Relaxed structures from a DFT study of these cases:
- methoxo(methyl)bis(methylcyclopentadienyl)hafnium adsorbed on a full inhibitor layer of acetic acid (bound by AcOH + OH* → C2H3O2* + H2O; 6.7 per nm²) on amorphous HfO2 with 6.7 OH per nm²
- the reaction [C2H3O2]* + Hf(MeCp)2Me(OMe) → Me* + [C2H3O2]Hf(MeCp)2(OMe)* (Hf(MeCp)2Me(OMe) = methoxo(methyl)bis(methylcyclopentadienyl)hafnium) at a full inhibitor layer of acetic acid (bound by AcOH + OH* → C2H3O2* + H2O; 6.7 per nm²) on amorphous HfO2 with 6.7 OH per nm²
- methoxo(methyl)bis(methylcyclopentadienyl)hafnium adsorbed on a full inhibitor layer of acetic acid (bound by AcOH + OH* → C2H3O2* + H2O; 6.7 per nm²), less one molecule per cell, on amorphous HfO2 with 6.7 OH per nm²
- the reaction O-H* + Hf(MeCp)2Me(OMe) → O-Hf(MeCp)2Me* + MeOH (Hf(MeCp)2Me(OMe) = methoxo(methyl)bis(methylcyclopentadienyl)hafnium) at a full inhibitor layer of acetic acid (bound by AcOH + OH* → C2H3O2* + H2O; 6.7 per nm²), less one molecule per cell, on amorphous HfO2 with 6.7 OH per nm²
- the reaction [C2H3O2]* + Hf(MeCp)2Me(OMe) → Me* + [C2H3O2]Hf(MeCp)2(OMe)* (Hf(MeCp)2Me(OMe) = methoxo(methyl)bis(methylcyclopentadienyl)hafnium) at a full inhibitor layer of acetic acid (bound by AcOH + OH* → C2H3O2* + H2O; 6.7 per nm²), less one molecule per cell, on amorphous HfO2 with 6.7 OH per nm²
- the reaction O-H* + Hf(MeCp)2Me(OMe) → O-Hf(MeCp)2(OMe)* + CH4 (Hf(MeCp)2Me(OMe) = methoxo(methyl)bis(methylcyclopentadienyl)hafnium) at a full inhibitor layer of acetic acid (bound by AcOH + OH* → C2H3O2* + H2O; 6.7 per nm²), less one molecule per cell, on amorphous HfO2 with 6.7 OH per nm²

They can include metastable forms and reference structures, such as a clean host or a free molecule. Learned potentials proposed many of the starting structures, and made any amorphous part.

A slab (C30H50Hf29O72), relaxed in r2SCAN+rVV10 with the first 49 atoms held:
181
Lattice="11.0452 0 0 -0.3012 10.8186 0 0 0 35" pbc="T T F"
H 3.936 6.808 6
O 4.147 7.473 6.655
H 0.503 1.544 7.021
H 2.618 3.776 7.005
O 1.034 0.885 7.479
O 1.971 3.436 7.627
H 6.892 8.544 7.691
O 1.544 9.102 7.869
O 9.528 8.735 8.066
Hf 3.057 7.979 8.209
H 4.377 10.627 8.22
O 2.018 6.307 8.3
O 4.565 9.685 8.311
O 6.901 8.257 8.61
Hf -0.088 9.996 8.559
O 10.165 4.413 8.75
Hf 2.333 1.742 8.914
O 4.261 1.958 8.916
Hf 1.026 4.792 8.981
H 6.879 6.044 8.958
O 9.872 0.572 9.287
O 6.962 5.309 9.578
O 7.571 2.533 9.751
Hf 8.725 8.243 9.782
O 1.72 0.124 9.932
Hf 5.617 9.168 10.042
O 1.548 3.061 10.13
Hf 8.717 4.309 10.109
O 3.958 7.954 10.117
Hf 5.618 2.347 10.356
O 9.403 6.454 10.389
O 10.53 9.066 10.431
O 5.564 0.263 10.567
Hf 8.797 1.012 10.78
O 7.66 9.826 10.836
O 0.983 5.385 10.872
O 5.046 4.194 10.951
O 6.887 7.56 10.973
O 9.74 2.813 11.216
Hf 6.206 5.764 11.69
O 1.466 8.172 11.661
Hf 0.733 10.249 11.7
Hf -0.152 6.857 11.828
Hf 0.517 3.438 11.92
O 7.726 4.499 11.956
O 4.279 2.079 12.061
O 6.846 1.814 12.203
Hf 3.387 7.977 12.179
O 5.192 9.052 12.168
O 9.965 0.155 12.21
O 0.991 1.481 12.329
O 4.175 6.109 12.336
O 10.297 5.021 12.573
O 2.811 10.176 12.559
Hf 5.18 0.302 12.673
Hf 4.026 4 12.7
O 9.4 8.084 12.787
Hf 7.4 8.681 12.771
O 2.134 3.855 13.303
O 6.77 6.822 13.454
O 6.672 10.449 13.515
Hf 7.38 3.125 13.659
O 5.633 4.103 13.749
O 0.412 9.865 13.695
Hf 10.679 1.025 13.92
O 0.441 6.824 13.9
O 10.907 3.082 14.168
O 3.031 8.136 14.221
O 8.747 1.685 14.255
Hf 10.257 5.095 14.538
O 4.288 0.467 14.556
Hf 2.223 10.063 14.643
O 8.262 4.654 14.771
Hf 10.153 8.593 14.898
O 7.931 8.716 14.863
O 1.485 1.115 15.048
Hf 7.89 0.079 15.243
Hf 1.731 3.11 15.202
O 6.507 1.814 15.315
O 9.602 10.54 15.287
O 3.54 5.589 15.35
Hf 7.433 6.652 15.376
O 9.444 6.728 15.405
Hf 1.916 6.826 15.361
O 0.9 4.952 15.674
O 1.047 8.636 15.808
O 3.644 2.961 15.972
O 5.637 7.764 16.026
O 5.742 9.986 16.159
Hf 4.876 1.336 16.305
O 6.262 5.189 16.571
C 5.477 8.834 16.659
O 3.008 10.489 16.687
H 8.364 3.094 16.828
Hf 3.996 4.841 17.062
O 9.665 8.68 17.101
O 0.955 2.758 17.228
O 8.131 0.473 17.349
C 6.595 4.152 17.255
O 2.494 6.607 17.445
O 7.881 7.346 17.384
H 0.662 0.073 17.503
O 5.618 3.413 17.595
C 8 3.805 17.573
H 8.623 4.698 17.572
C 2.744 0.234 17.718
C 8.853 8.054 17.813
O 0.34 6.558 17.988
O 6.087 0.942 18.12
H 4.108 8.116 18.123
C 4.992 8.75 18.072
O 3.354 1.197 18.216
O 2.473 4.025 18.246
H 1.091 9.466 18.175
C 1.133 10.554 18.203
C 7.321 0.758 18.279
C 1.443 3.278 18.257
C 1.498 6.637 18.343
H 4.814 9.724 18.515
H 8.025 3.352 18.56
H 5.781 8.224 18.619
O 4.669 5.722 18.821
H 1.223 0.136 19.192
C 8.984 8.13 19.309
H -0.052 2.38 19.49
H 8.956 1.055 19.621
C 0.814 3.03 19.587
O 6.726 5.253 19.557
H 9.808 8.781 19.595
C 7.884 0.874 19.666
C 5.613 5.732 19.722
H 9.149 7.121 19.69
H 8.046 8.484 19.743
C 1.909 6.794 19.773
H 2.481 7.717 19.903
H 0.516 3.985 20.024
H 2.57 5.974 20.053
H 7.371 1.658 20.221
H 1.56 2.581 20.248
H 7.418 10.75 20.19
H 4.749 1.861 20.269
H 3.104 10.658 20.281
H 3.949 3.427 20.411
H 1.028 6.824 20.411
H 4.663 7.302 20.86
C 4.47 2.647 20.98
C 5.225 6.384 21.028
H 5.777 9.454 21.129
C 2.933 10.164 21.227
H 0.71 9.961 21.314
H 5.384 3.085 21.4
H 4.567 5.705 21.578
H 6.11 6.577 21.631
H 5.952 0.258 21.807
C 1.673 9.836 21.787
O 3.66 2.159 22.009
C 5.408 10.027 21.985
H 0.092 2.1 22.103
H 2.018 4.223 22.102
C 3.939 9.826 22.159
H 5.957 9.7 22.868
C 0.565 1.982 23.067
C 1.904 9.264 23.064
Hf 2.822 0.883 23.18
C 1.791 4.276 23.168
H 0.988 5.006 23.306
C 3.294 9.272 23.295
C 1.395 2.941 23.706
H 2.679 4.654 23.677
H 1.15 8.9 23.745
H 10.553 10.817 23.738
C 0.399 0.878 23.941
H 3.795 8.928 24.188
H 5.368 0.516 24.424
C 4.425 0.951 24.766
C 1.784 2.389 24.944
H 4.626 1.998 25.015
C 1.169 1.118 25.092
H 4.156 0.447 25.701
H 2.438 2.861 25.661
H 1.285 0.453 25.935

A slab (C30H50Hf29O72), relaxed in r2SCAN+rVV10 with the first 49 atoms held:
181
Lattice="11.0452 0 0 -0.3012 10.8186 0 0 0 35" pbc="T T F"
H 3.936 6.808 6
O 4.147 7.473 6.655
H 0.503 1.544 7.021
H 2.618 3.776 7.005
O 1.034 0.885 7.479
O 1.971 3.436 7.627
H 6.892 8.544 7.691
O 1.544 9.102 7.869
O 9.528 8.735 8.066
Hf 3.057 7.979 8.209
H 4.377 10.627 8.22
O 2.018 6.307 8.3
O 4.565 9.685 8.311
O 6.901 8.257 8.61
Hf -0.088 9.996 8.559
O 10.165 4.413 8.75
Hf 2.333 1.742 8.914
O 4.261 1.958 8.916
Hf 1.026 4.792 8.981
H 6.879 6.044 8.958
O 9.872 0.572 9.287
O 6.962 5.309 9.578
O 7.571 2.533 9.751
Hf 8.725 8.243 9.782
O 1.72 0.124 9.932
Hf 5.617 9.168 10.042
O 1.548 3.061 10.13
Hf 8.717 4.309 10.109
O 3.958 7.954 10.117
Hf 5.618 2.347 10.356
O 9.403 6.454 10.389
O 10.53 9.066 10.431
O 5.564 0.263 10.567
Hf 8.797 1.012 10.78
O 7.66 9.826 10.836
O 0.983 5.385 10.872
O 5.046 4.194 10.951
O 6.887 7.56 10.973
O 9.74 2.813 11.216
Hf 6.206 5.764 11.69
O 1.466 8.172 11.661
Hf 0.733 10.249 11.7
Hf -0.152 6.857 11.828
Hf 0.517 3.438 11.92
O 7.726 4.499 11.956
O 4.279 2.079 12.061
O 6.846 1.814 12.203
Hf 3.387 7.977 12.179
O 5.192 9.052 12.168
O 9.966 0.155 12.21
O 0.991 1.482 12.329
O 4.175 6.109 12.338
O 10.296 5.021 12.573
O 2.811 10.176 12.559
Hf 5.18 0.302 12.673
Hf 4.026 4 12.698
O 9.4 8.084 12.787
Hf 7.4 8.68 12.772
O 2.134 3.855 13.305
O 6.77 6.821 13.454
O 6.671 10.45 13.514
Hf 7.377 3.125 13.661
O 5.631 4.104 13.748
O 0.413 9.865 13.696
Hf 10.679 1.025 13.92
O 0.441 6.824 13.899
O 10.906 3.082 14.169
O 3.033 8.137 14.221
O 8.746 1.685 14.255
Hf 10.256 5.095 14.538
O 4.287 0.469 14.556
Hf 2.224 10.062 14.643
O 8.261 4.652 14.774
Hf 10.152 8.592 14.898
O 7.932 8.717 14.862
O 1.486 1.116 15.048
Hf 7.89 0.08 15.242
Hf 1.73 3.11 15.203
O 6.505 1.818 15.316
O 9.602 10.541 15.288
O 3.54 5.588 15.364
Hf 7.43 6.649 15.378
O 9.442 6.727 15.403
Hf 1.918 6.825 15.359
O 0.899 4.954 15.673
O 1.047 8.633 15.808
O 3.639 2.962 15.986
O 5.637 7.767 16.019
O 5.741 9.987 16.157
Hf 4.874 1.336 16.306
O 6.253 5.187 16.571
C 5.477 8.835 16.654
O 3.007 10.491 16.686
H 8.352 3.097 16.84
Hf 3.981 4.84 17.079
O 9.67 8.675 17.1
O 0.945 2.763 17.223
O 8.132 0.466 17.349
C 6.586 4.159 17.267
O 2.482 6.617 17.447
O 7.879 7.351 17.38
H 0.659 0.078 17.462
O 5.609 3.424 17.621
C 7.99 3.808 17.586
H 8.616 4.698 17.586
C 2.735 0.239 17.713
C 8.854 8.053 17.812
O 0.335 6.535 18.025
O 6.087 0.937 18.113
H 4.108 8.106 18.11
C 4.989 8.745 18.067
O 3.347 1.197 18.219
H 1.073 9.477 18.16
C 1.116 10.565 18.18
C 7.315 0.719 18.281
C 1.414 3.287 18.259
O 2.448 4.031 18.266
C 1.495 6.67 18.355
H 4.802 9.717 18.511
H 8.013 3.351 18.571
H 5.779 8.221 18.615
O 4.649 5.722 18.837
H 1.188 0.153 19.161
C 8.987 8.125 19.308
H 10.921 2.41 19.457
O 6.732 5.317 19.539
C 0.75 3.045 19.576
H 9.797 8.79 19.597
H 8.939 0.73 19.673
C 7.852 0.752 19.682
C 5.594 5.717 19.738
H 9.176 7.118 19.68
H 8.043 8.453 19.748
C 1.922 6.913 19.77
H 2.549 7.805 19.835
H 0.458 4.004 20.009
H 2.534 6.074 20.102
H 7.476 1.63 20.207
H 7.182 10.696 20.22
H 3.319 0.068 20.341
H 4.964 1.761 20.261
H 1.473 2.58 20.251
H 4.107 3.301 20.314
H 1.047 7.032 20.405
C 4.75 2.628 20.895
H 4.63 7.185 20.988
H 5.69 3.155 21.101
C 5.173 6.245 21.088
H 5.477 9.412 21.103
C 2.782 10.442 21.298
H 0.56 10.614 21.414
H 4.487 5.528 21.547
H 6.039 6.37 21.734
C 1.495 10.336 21.876
H 5.929 0.109 21.994
C 5.213 9.918 22.036
O 4.134 2.261 22.093
C 3.731 9.946 22.223
H 1.704 3.945 22.27
H -0.023 1.903 22.542
H 5.701 9.388 22.855
C 1.585 3.322 23.145
Hf 2.994 1.225 23.247
C 1.641 9.756 23.162
C 0.697 2.229 23.277
C 3.017 9.523 23.372
H 4.194 4.399 23.836
H 0.844 9.528 23.85
C 2.341 3.44 24.333
H 3.463 9.103 24.261
H 5.387 0.451 24.549
C 0.885 1.673 24.567
C 3.41 4.448 24.596
H 3.001 5.463 24.584
C 4.495 0.972 24.912
H 0.348 0.836 24.983
C 1.902 2.413 25.208
H 4.818 1.954 25.27
H 3.873 4.285 25.569
H 4.13 0.416 25.781
H 2.291 2.233 26.199

A slab (C30H50Hf29O72), relaxed in r2SCAN+rVV10 with the first 49 atoms held:
181
Lattice="11.0452 0 0 -0.3012 10.8186 0 0 0 35" pbc="T T F"
H 3.936 6.808 6
O 4.147 7.473 6.655
H 0.503 1.544 7.021
H 2.618 3.776 7.005
O 1.034 0.885 7.479
O 1.971 3.436 7.627
H 6.892 8.544 7.691
O 1.544 9.102 7.869
O 9.528 8.735 8.066
Hf 3.057 7.979 8.209
H 4.377 10.627 8.22
O 2.018 6.307 8.3
O 4.565 9.685 8.311
O 6.901 8.257 8.61
Hf -0.088 9.996 8.559
O 10.165 4.413 8.75
Hf 2.333 1.742 8.914
O 4.261 1.958 8.916
Hf 1.026 4.792 8.981
H 6.879 6.044 8.958
O 9.872 0.572 9.287
O 6.962 5.309 9.578
O 7.571 2.533 9.751
Hf 8.725 8.243 9.782
O 1.72 0.124 9.932
Hf 5.617 9.168 10.042
O 1.548 3.061 10.13
Hf 8.717 4.309 10.109
O 3.958 7.954 10.117
Hf 5.618 2.347 10.356
O 9.403 6.454 10.389
O 10.53 9.066 10.431
O 5.564 0.263 10.567
Hf 8.797 1.012 10.78
O 7.66 9.826 10.836
O 0.983 5.385 10.872
O 5.046 4.194 10.951
O 6.887 7.56 10.973
O 9.74 2.813 11.216
Hf 6.206 5.764 11.69
O 1.466 8.172 11.661
Hf 0.733 10.249 11.7
Hf -0.152 6.857 11.828
Hf 0.517 3.438 11.92
O 7.726 4.499 11.956
O 4.279 2.079 12.061
O 6.846 1.814 12.203
Hf 3.387 7.977 12.179
O 5.192 9.052 12.168
O 9.963 0.154 12.21
O 0.989 1.481 12.329
O 4.177 6.108 12.339
O 10.295 5.023 12.571
O 2.81 10.175 12.559
Hf 5.179 0.302 12.675
Hf 4.027 3.999 12.701
O 9.401 8.084 12.789
Hf 7.401 8.678 12.773
O 2.133 3.859 13.298
O 6.774 6.817 13.453
O 6.676 10.449 13.513
Hf 7.381 3.125 13.655
O 0.411 9.865 13.697
O 5.634 4.098 13.752
Hf 10.673 1.023 13.918
O 0.444 6.826 13.898
O 10.903 3.084 14.16
O 3.034 8.14 14.222
O 8.746 1.685 14.261
Hf 10.259 5.097 14.537
O 4.281 0.472 14.553
Hf 2.221 10.067 14.647
O 8.263 4.653 14.772
Hf 10.15 8.594 14.901
O 7.932 8.711 14.865
O 1.477 1.114 15.046
Hf 7.884 0.077 15.247
Hf 1.723 3.105 15.194
O 6.507 1.805 15.311
O 9.598 10.54 15.292
O 3.548 5.595 15.362
Hf 7.433 6.642 15.377
O 9.446 6.727 15.404
Hf 1.921 6.83 15.358
O 0.905 4.958 15.67
O 1.049 8.636 15.813
O 3.631 2.964 15.959
O 5.639 7.754 16.003
O 5.724 9.976 16.132
Hf 4.873 1.344 16.306
O 6.262 5.171 16.585
C 5.47 8.824 16.633
O 2.996 10.517 16.698
H 8.347 3.066 16.772
Hf 3.98 4.822 17.066
O 9.663 8.67 17.103
O 0.916 2.777 17.198
C 6.583 4.115 17.242
O 8.102 0.407 17.375
O 2.495 6.612 17.447
O 7.879 7.333 17.384
H 0.652 0.103 17.496
O 5.596 3.377 17.564
C 7.983 3.739 17.55
H 8.611 4.627 17.599
C 2.733 0.278 17.724
C 8.851 8.042 17.815
O 0.35 6.562 18.033
C 4.999 8.737 18.049
O 6.055 0.907 18.111
H 4.187 8.019 18.131
O 3.344 1.242 18.215
C 1.338 3.365 18.222
O 2.42 4.039 18.242
H 1.076 9.517 18.209
C 1.117 10.606 18.211
C 7.268 0.634 18.3
C 1.517 6.641 18.358
H 7.999 3.231 18.51
H 4.735 9.698 18.471
H 5.845 8.315 18.602
O 4.675 5.699 18.826
H 1.201 0.215 19.187
H 10.714 2.671 19.347
C 8.983 8.116 19.311
C 0.541 3.307 19.481
O 6.718 5.141 19.548
H 9.776 8.803 19.597
C 7.756 0.589 19.719
H 0.214 4.321 19.725
C 5.647 5.713 19.699
H 9.204 7.115 19.682
H 8.799 0.29 19.768
C 1.961 6.767 19.784
H 8.036 8.423 19.758
H 2.639 7.612 19.902
H 2.532 5.877 20.048
H 7.622 1.574 20.173
H 2.761 9.786 20.18
H 1.163 2.948 20.305
H 6.832 10.719 20.295
H 4.62 1.122 20.386
H 1.093 6.874 20.431
H 3.754 3.371 20.734
H 5.095 7.54 20.685
H -0.026 0.952 20.933
C 5.355 6.512 20.945
C 3.36 10.045 21.039
C 4.498 0.364 21.148
H 0.479 9.23 21.267
H 4.485 6.095 21.458
H 6.212 6.505 21.613
C 3.347 3.492 21.746
H 2.757 4.416 21.763
C 0.172 0.466 21.875
O 2.535 2.412 22.103
C 0.298 9.947 22.052
C 3.474 9.304 22.245
H 6.162 2.213 22.278
C 5.111 0.351 22.418
H 4.182 3.614 22.446
H 2.97 8.377 22.473
H -0.038 3.15 22.609
Hf 2.539 0.579 22.756
H 7.137 0.865 22.86
C 6.141 1.319 22.902
C 0.06 1.081 23.147
C 4.349 10.007 23.098
C 10.682 2.489 23.413
C 0.458 9.727 23.438
H 9.594 2.564 23.494
H 5.972 1.625 23.936
H 0.789 8.812 23.905
C 0.433 0.112 24.108
H 4.629 9.715 24.099
H 0.064 2.861 24.345
C 3.105 1.104 24.872
H 4.109 1.535 24.929
H 0.467 0.27 25.175
H 2.411 1.855 25.265
H 3.082 0.256 25.565

A slab (C16H30Hf28O71), relaxed in r2SCAN+rVV10 with the first 49 atoms held:
145
Lattice="11.0452 0 0 -0.3012 10.8186 0 0 0 30" pbc="T T F"
H 3.936 6.808 6
O 4.147 7.473 6.655
H 0.503 1.544 7.021
H 2.618 3.776 7.005
O 1.034 0.885 7.479
O 1.971 3.436 7.627
H 6.892 8.544 7.691
O 1.544 9.102 7.87
O 9.528 8.735 8.066
Hf 3.057 7.979 8.209
H 4.377 10.627 8.22
O 2.018 6.307 8.3
O 4.565 9.685 8.312
O 6.901 8.257 8.61
Hf -0.088 9.996 8.559
O 10.165 4.413 8.75
Hf 2.333 1.742 8.914
O 4.261 1.958 8.916
Hf 1.026 4.792 8.981
H 6.879 6.044 8.958
O 9.872 0.572 9.287
O 6.962 5.309 9.578
O 7.571 2.533 9.751
Hf 8.725 8.243 9.782
O 1.72 0.124 9.932
Hf 5.617 9.168 10.042
O 1.548 3.061 10.13
Hf 8.717 4.309 10.109
O 3.958 7.954 10.117
Hf 5.618 2.347 10.356
O 9.403 6.454 10.389
O 10.53 9.066 10.431
O 5.564 0.263 10.567
Hf 8.797 1.012 10.78
O 7.66 9.826 10.836
O 0.983 5.385 10.872
O 5.046 4.194 10.951
O 6.887 7.56 10.973
O 9.74 2.813 11.216
Hf 6.206 5.764 11.69
O 1.466 8.172 11.661
Hf 0.733 10.249 11.7
Hf -0.152 6.857 11.828
Hf 0.517 3.438 11.92
O 7.726 4.499 11.956
O 4.279 2.079 12.061
O 6.846 1.814 12.203
Hf 3.387 7.977 12.179
O 5.192 9.052 12.168
O 9.963 0.155 12.211
O 0.989 1.481 12.331
O 4.175 6.108 12.337
O 10.296 5.021 12.57
O 2.809 10.176 12.559
Hf 5.179 0.302 12.675
Hf 4.026 3.999 12.701
O 9.401 8.083 12.788
Hf 7.402 8.68 12.772
O 2.132 3.857 13.303
O 6.773 6.819 13.452
O 6.675 10.449 13.514
Hf 7.379 3.124 13.657
O 0.411 9.864 13.698
O 5.633 4.101 13.75
Hf 10.674 1.022 13.921
O 0.445 6.823 13.896
O 10.902 3.082 14.165
O 3.035 8.142 14.221
O 8.745 1.685 14.262
Hf 10.259 5.097 14.535
O 4.28 0.471 14.551
Hf 2.222 10.067 14.648
O 8.264 4.654 14.766
Hf 10.152 8.594 14.9
O 7.933 8.713 14.864
O 1.476 1.113 15.052
Hf 7.883 0.078 15.248
Hf 1.72 3.106 15.2
O 6.504 1.807 15.309
O 9.598 10.541 15.294
O 3.549 5.598 15.355
Hf 7.435 6.645 15.373
O 9.447 6.727 15.403
Hf 1.922 6.828 15.353
O 0.901 4.957 15.673
O 1.048 8.631 15.811
O 3.633 2.97 15.96
O 5.64 7.75 16.01
O 5.73 9.973 16.133
Hf 4.864 1.346 16.302
O 6.269 5.174 16.569
C 5.475 8.823 16.637
O 3.006 10.508 16.694
H 8.348 3.052 16.773
Hf 3.993 4.831 17.058
O 9.675 8.666 17.104
O 0.946 2.773 17.222
C 6.594 4.122 17.233
O 8.102 0.417 17.38
O 2.489 6.614 17.442
O 7.881 7.342 17.381
C 7.994 3.746 17.537
H 0.668 0.114 17.604
O 5.609 3.388 17.566
H 8.63 4.63 17.559
C 2.754 0.252 17.739
C 8.858 8.042 17.813
O 6.046 0.908 18.099
O 0.352 6.527 18.06
H 4.164 8.041 18.117
C 4.999 8.735 18.053
O 3.354 1.228 18.215
C 1.404 3.325 18.249
H 1.111 9.465 18.155
C 7.259 0.65 18.294
O 2.456 4.04 18.254
C 1.164 10.548 18.252
C 1.519 6.654 18.363
H 8.016 3.261 18.509
H 4.759 9.701 18.483
H 5.828 8.276 18.6
O 4.691 5.718 18.81
H 1.297 0.071 19.271
C 8.988 8.113 19.309
H 10.944 2.423 19.472
C 0.676 3.178 19.547
O 6.756 5.21 19.505
H 9.822 8.748 19.599
C 7.73 0.628 19.72
C 5.663 5.731 19.678
H 9.132 7.101 19.687
H 8.057 8.488 19.741
H 8.786 0.38 19.782
H 0.22 4.142 19.787
C 1.977 6.873 19.774
H 2.614 7.757 19.833
H 2.591 6.026 20.08
H 7.535 1.602 20.172
H 1.384 2.935 20.338
H 6.838 10.719 20.28
H 1.115 6.983 20.428
H 4.934 7.445 20.752
C 5.339 6.454 20.965
H 4.564 5.904 21.503
H 6.226 6.532 21.59

A slab (C16H30Hf28O71), relaxed in r2SCAN+rVV10 with the first 49 atoms held:
145
Lattice="11.0452 0 0 -0.3012 10.8186 0 0 0 30" pbc="T T F"
H 3.936 6.808 6
O 4.147 7.473 6.655
H 0.503 1.544 7.021
H 2.618 3.776 7.005
O 1.034 0.885 7.479
O 1.971 3.436 7.627
H 6.892 8.544 7.691
O 1.544 9.102 7.87
O 9.528 8.735 8.066
Hf 3.057 7.979 8.209
H 4.377 10.627 8.22
O 2.018 6.307 8.3
O 4.565 9.685 8.312
O 6.901 8.257 8.61
Hf -0.088 9.996 8.559
O 10.165 4.413 8.75
Hf 2.333 1.742 8.914
O 4.261 1.958 8.916
Hf 1.026 4.792 8.981
H 6.879 6.044 8.958
O 9.872 0.572 9.287
O 6.962 5.309 9.578
O 7.571 2.533 9.751
Hf 8.725 8.243 9.782
O 1.72 0.124 9.932
Hf 5.617 9.168 10.042
O 1.548 3.061 10.13
Hf 8.717 4.309 10.109
O 3.958 7.954 10.117
Hf 5.618 2.347 10.356
O 9.403 6.454 10.389
O 10.53 9.066 10.431
O 5.564 0.263 10.567
Hf 8.797 1.012 10.78
O 7.66 9.826 10.836
O 0.983 5.385 10.872
O 5.046 4.194 10.951
O 6.887 7.56 10.973
O 9.74 2.813 11.216
Hf 6.206 5.764 11.69
O 1.466 8.172 11.661
Hf 0.733 10.249 11.7
Hf -0.152 6.857 11.828
Hf 0.517 3.438 11.92
O 7.726 4.499 11.956
O 4.279 2.079 12.061
O 6.846 1.814 12.203
Hf 3.387 7.977 12.179
O 5.192 9.052 12.168
O 9.963 0.154 12.211
O 0.989 1.481 12.331
O 4.174 6.108 12.338
O 10.297 5.021 12.57
O 2.808 10.177 12.56
Hf 5.178 0.302 12.674
Hf 4.026 4 12.7
O 9.4 8.083 12.788
Hf 7.4 8.681 12.771
O 2.132 3.856 13.303
O 6.771 6.818 13.452
O 6.674 10.45 13.514
Hf 7.379 3.123 13.657
O 5.633 4.103 13.749
O 0.411 9.864 13.698
Hf 10.674 1.022 13.921
O 0.443 6.824 13.896
O 10.902 3.082 14.164
O 3.033 8.143 14.221
O 8.746 1.685 14.261
Hf 10.258 5.096 14.535
O 4.279 0.472 14.552
Hf 2.221 10.067 14.65
O 8.264 4.652 14.768
Hf 10.151 8.594 14.9
O 7.932 8.713 14.863
O 1.475 1.112 15.052
Hf 7.883 0.079 15.247
Hf 1.719 3.106 15.2
O 6.504 1.81 15.308
O 9.597 10.54 15.293
O 3.549 5.599 15.354
Hf 7.434 6.646 15.373
O 9.445 6.726 15.404
Hf 1.921 6.828 15.353
O 0.902 4.957 15.67
O 1.047 8.63 15.811
O 3.63 2.97 15.961
O 5.637 7.755 16.005
O 5.73 9.977 16.134
Hf 4.866 1.347 16.302
O 6.269 5.178 16.572
C 5.475 8.826 16.636
O 3.005 10.506 16.697
H 8.351 3.064 16.779
Hf 3.989 4.832 17.057
O 9.672 8.667 17.103
O 0.941 2.772 17.222
C 6.592 4.126 17.236
O 8.104 0.422 17.378
O 2.488 6.622 17.439
O 7.876 7.347 17.38
C 7.99 3.75 17.548
O 5.605 3.391 17.564
H 8.624 4.636 17.583
H 0.67 0.12 17.657
C 2.759 0.244 17.746
C 8.854 8.046 17.812
O 6.048 0.914 18.097
O 0.351 6.522 18.057
H 4.149 8.06 18.109
C 5.001 8.735 18.052
H 1.116 9.449 18.149
O 3.353 1.224 18.221
C 1.403 3.321 18.249
O 2.451 4.044 18.249
C 7.262 0.656 18.293
C 1.177 10.528 18.274
C 1.518 6.665 18.359
H 8.005 3.257 18.515
H 4.782 9.702 18.491
H 5.82 8.251 18.593
O 4.68 5.718 18.813
H 1.337 0.024 19.306
C 8.993 8.109 19.308
H 10.944 2.419 19.47
O 6.742 5.206 19.513
C 0.694 3.155 19.554
H 9.749 8.835 19.599
C 7.731 0.629 19.72
C 5.651 5.73 19.683
H 9.281 7.116 19.655
H 8.809 0.501 19.777
H 0.267 4.123 19.83
C 1.972 6.907 19.767
H 2.609 7.792 19.813
H 8.03 8.343 19.766
H 2.584 6.064 20.087
H 7.416 1.546 20.219
H 6.935 10.621 20.235
H 1.411 2.871 20.324
H 1.108 7.029 20.417
H 4.943 7.458 20.75
C 5.33 6.461 20.967
H 4.543 5.925 21.503
H 6.215 6.526 21.596
